Relaxed structures: P-6m2 MoC(10-10) on P63/mmc Ru(10-10)

3 cells of MoC(10-10) on 2 of Ru(10-10), with [0001] along [1-210]; the film is strained by −2.2% and −4.3% in the plane and +1.7% along its normal. The learned potential PET-MAD placed the film on the substrate, for up to three pairs of terminations. DFT then relaxed up to 6 Å on each side of the interface, with the rest of the substrate held and the rest of the film rigid, and the same atoms of each slab alone.

The strained slab of P-6m2 MoC(10-10) alone (15 C and 15 Mo atoms), relaxed in r2SCAN+rVV10:
30
Lattice="2.6992 0 0 0 8.5338 0 0 0 24" pbc="T T F"
C 0 1.808 6.526
C 0 4.652 6.526
C 0 7.497 6.526
Mo 1.35 0.386 7.196
Mo 1.35 3.23 7.197
Mo 1.35 6.075 7.196
C 0 0.386 8.911
C 0 3.23 8.911
C 0 6.075 8.911
Mo 1.35 1.808 9.778
Mo 1.35 4.653 9.778
Mo 1.35 7.497 9.778
C 0 1.808 11.464
C 0 4.653 11.464
C 0 7.498 11.464
Mo 1.35 0.386 12.333
Mo 1.35 3.23 12.333
Mo 1.35 6.075 12.333
C 2.697 0.386 14.024
C 2.697 3.231 14.024
C 2.697 6.076 14.024
Mo 1.349 1.808 14.894
Mo 1.349 4.653 14.894
Mo 1.349 7.498 14.894
C 2.698 1.805 16.596
C 2.698 4.649 16.596
C 2.698 7.494 16.596
Mo 1.35 0.383 17.375
Mo 1.35 3.228 17.375
Mo 1.35 6.072 17.375
